Relaxed structures from a DFT study of cyclo[CCHCHCHCH] adsorbed on Rh(211)

They can include metastable forms and reference structures, such as a clean host or a free molecule. Learned potentials proposed many of the starting structures, and made any amorphous part.

A slab (C5H4Rh72), relaxed in rev-vdW-DF2 with the first 36 atoms held:
81
Lattice="10.4379 0 0 -2.0876 10.227 0 0 0 25" pbc="T T F"
Rh 9.394 0.852 6
Rh 7.307 2.557 6
Rh 5.219 4.261 6
Rh 3.131 5.966 6
Rh 1.044 7.67 6
Rh -1.044 9.375 6
Rh 3.479 0 6.778
Rh 1.392 1.704 6.778
Rh -0.696 3.409 6.778
Rh 7.654 5.114 6.778
Rh 5.567 6.818 6.778
Rh 3.479 8.523 6.778
Rh 5.915 0.852 7.556
Rh 3.827 2.557 7.556
Rh 1.74 4.261 7.556
Rh -0.348 5.966 7.556
Rh 8.002 7.67 7.556
Rh 5.915 9.375 7.556
Rh 0 0 8.334
Rh 8.35 1.704 8.334
Rh 6.263 3.409 8.334
Rh 4.175 5.114 8.334
Rh 2.088 6.818 8.334
Rh 0 8.523 8.334
Rh 2.436 0.852 9.112
Rh 0.348 2.557 9.112
Rh 8.698 4.261 9.112
Rh 6.611 5.966 9.112
Rh 4.523 7.67 9.112
Rh 2.436 9.375 9.112
Rh 6.959 0 9.89
Rh 4.871 1.704 9.89
Rh 2.783 3.409 9.89
Rh 0.696 5.114 9.89
Rh -1.392 6.818 9.89
Rh 6.959 8.523 9.89
Rh 9.38 0.841 10.649
Rh 7.311 2.562 10.636
Rh 5.21 4.245 10.649
Rh 3.113 5.955 10.673
Rh 1.032 7.656 10.683
Rh -1.051 9.355 10.673
Rh 1.372 1.682 11.389
Rh 9.726 3.385 11.396
Rh 7.634 5.093 11.396
Rh 5.549 6.794 11.389
Rh 3.457 8.505 11.402
Rh 1.379 10.201 11.402
Rh 5.921 0.86 12.161
Rh 3.824 2.554 12.168
Rh 1.732 4.27 12.186
Rh -0.352 5.961 12.176
Rh 8.012 7.665 12.186
Rh 5.912 9.372 12.167
Rh 10.429 0.001 13.027
Rh 8.341 1.695 13.032
Rh 6.255 3.398 13.032
Rh 4.177 5.105 13.027
Rh 2.095 6.794 13.141
Rh -0.026 8.525 13.141
Rh 2.416 0.887 13.683
Rh 0.329 2.523 13.697
Rh 8.66 4.214 13.686
Rh 6.58 5.941 13.697
Rh 4.56 7.658 13.683
Rh 2.466 9.409 13.761
Rh 4.844 1.687 14.411
Rh 2.756 3.362 14.409
Rh 6.917 8.486 14.409
Rh 4.859 10.198 14.411
Rh 0.588 4.991 14.462
Rh 8.945 6.687 14.46
C 1.509 8.237 15.019
C 0.128 8.411 15.446
C 1.942 6.916 15.454
H 2.982 6.663 15.673
H -0.318 9.385 15.663
C 0.829 6.261 16.138
C -0.306 7.196 16.134
H 0.985 5.555 16.961
H -1.031 7.221 16.955

A slab (C5H4Rh72), relaxed in rev-vdW-DF2 with the first 36 atoms held:
81
Lattice="10.4379 0 0 -2.0876 10.227 0 0 0 25" pbc="T T F"
Rh 9.394 0.852 6
Rh 7.307 2.557 6
Rh 5.219 4.261 6
Rh 3.131 5.966 6
Rh 1.044 7.67 6
Rh -1.044 9.375 6
Rh 3.479 0 6.778
Rh 1.392 1.704 6.778
Rh -0.696 3.409 6.778
Rh 7.654 5.114 6.778
Rh 5.567 6.818 6.778
Rh 3.479 8.523 6.778
Rh 5.915 0.852 7.556
Rh 3.827 2.557 7.556
Rh 1.74 4.261 7.556
Rh -0.348 5.966 7.556
Rh 8.002 7.67 7.556
Rh 5.915 9.375 7.556
Rh 0 0 8.334
Rh 8.35 1.704 8.334
Rh 6.263 3.409 8.334
Rh 4.175 5.114 8.334
Rh 2.088 6.818 8.334
Rh 0 8.523 8.334
Rh 2.436 0.852 9.112
Rh 0.348 2.557 9.112
Rh 8.698 4.261 9.112
Rh 6.611 5.966 9.112
Rh 4.523 7.67 9.112
Rh 2.436 9.375 9.112
Rh 6.959 0 9.89
Rh 4.871 1.704 9.89
Rh 2.783 3.409 9.89
Rh 0.696 5.114 9.89
Rh -1.392 6.818 9.89
Rh 6.959 8.523 9.89
Rh 9.393 0.843 10.649
Rh 7.303 2.547 10.643
Rh 5.212 4.25 10.642
Rh 3.122 5.956 10.642
Rh 1.035 7.664 10.643
Rh -1.052 9.371 10.649
Rh 1.372 1.68 11.404
Rh 9.725 3.39 11.4
Rh 7.624 5.101 11.426
Rh 5.545 6.792 11.421
Rh 3.474 8.489 11.426
Rh 1.377 10.206 11.4
Rh 5.924 0.85 12.169
Rh 3.823 2.55 12.181
Rh 1.734 4.256 12.181
Rh -0.352 5.974 12.169
Rh 7.979 7.652 12.182
Rh 5.902 9.348 12.183
Rh 8.352 1.692 13.03
Rh 6.291 3.374 12.979
Rh 4.17 5.107 13.001
Rh 2.049 6.838 12.979
Rh -0.012 8.521 13.03
Rh 8.347 10.222 13.042
Rh 2.423 0.85 13.71
Rh 0.349 2.544 13.71
Rh 8.709 4.243 13.694
Rh 2.416 9.381 13.694
Rh 6.598 5.925 13.891
Rh 4.486 7.649 13.891
Rh 4.836 1.643 14.414
Rh 0.643 5.067 14.414
Rh 9.05 6.775 14.412
Rh 6.974 8.541 14.415
Rh 4.828 10.222 14.412
Rh 2.811 3.442 14.459
C 4.07 4.983 15.07
C 5.496 4.868 15.481
C 3.673 6.357 15.482
H 5.975 3.908 15.693
H 2.638 6.634 15.696
C 5.956 6.125 15.997
C 4.814 7.057 15.998
H 6.81 6.245 16.665
H 4.762 7.918 16.665

A slab (C5H4Rh72), relaxed in rev-vdW-DF2 with the first 36 atoms held:
81
Lattice="10.4379 0 0 -2.0876 10.227 0 0 0 25" pbc="T T F"
Rh 9.394 0.852 6
Rh 7.307 2.557 6
Rh 5.219 4.261 6
Rh 3.131 5.966 6
Rh 1.044 7.67 6
Rh -1.044 9.375 6
Rh 3.479 0 6.778
Rh 1.392 1.704 6.778
Rh -0.696 3.409 6.778
Rh 7.654 5.114 6.778
Rh 5.567 6.818 6.778
Rh 3.479 8.523 6.778
Rh 5.915 0.852 7.556
Rh 3.827 2.557 7.556
Rh 1.74 4.261 7.556
Rh -0.348 5.966 7.556
Rh 8.002 7.67 7.556
Rh 5.915 9.375 7.556
Rh 0 0 8.334
Rh 8.35 1.704 8.334
Rh 6.263 3.409 8.334
Rh 4.175 5.114 8.334
Rh 2.088 6.818 8.334
Rh 0 8.523 8.334
Rh 2.436 0.852 9.112
Rh 0.348 2.557 9.112
Rh 8.698 4.261 9.112
Rh 6.611 5.966 9.112
Rh 4.523 7.67 9.112
Rh 2.436 9.375 9.112
Rh 6.959 0 9.89
Rh 4.871 1.704 9.89
Rh 2.783 3.409 9.89
Rh 0.696 5.114 9.89
Rh -1.392 6.818 9.89
Rh 6.959 8.523 9.89
Rh 7.29 2.552 10.634
Rh 5.21 4.254 10.645
Rh 3.126 5.962 10.645
Rh 1.036 7.663 10.648
Rh 9.384 0.835 10.654
Rh -1.061 9.365 10.667
Rh 1.353 1.683 11.43
Rh 9.728 3.374 11.421
Rh 7.65 5.081 11.421
Rh 5.553 6.793 11.398
Rh 3.463 8.495 11.401
Rh 1.37 10.207 11.397
Rh 5.903 0.838 12.162
Rh 3.826 2.562 12.161
Rh 1.736 4.262 12.173
Rh -0.361 5.941 12.175
Rh 8.006 7.672 12.183
Rh 5.917 9.357 12.175
Rh 8.352 1.691 12.99
Rh 6.243 3.41 13.001
Rh 4.176 5.123 13.021
Rh 2.082 6.823 13.033
Rh -0.018 8.518 13.03
Rh 0.002 0.02 13.179
Rh 2.49 0.831 13.695
Rh 6.6 5.951 13.696
Rh 4.505 7.654 13.706
Rh 2.412 9.352 13.7
Rh 8.658 4.194 13.813
Rh 0.452 2.611 13.86
Rh 4.853 1.67 14.407
Rh 2.859 3.41 14.411
Rh 0.711 5.172 14.419
Rh 9.01 6.757 14.413
Rh 4.832 10.217 14.428
Rh 6.904 8.396 14.46
C 8.435 1.214 14.993
C 9.757 0.536 15.169
C 8.555 2.61 15.477
C 0.226 1.556 15.733
H 7.699 9.771 15.726
C -0.501 2.775 15.914
H 7.716 3.139 15.944
H 1.15 1.31 16.259
H -0.167 3.596 16.551
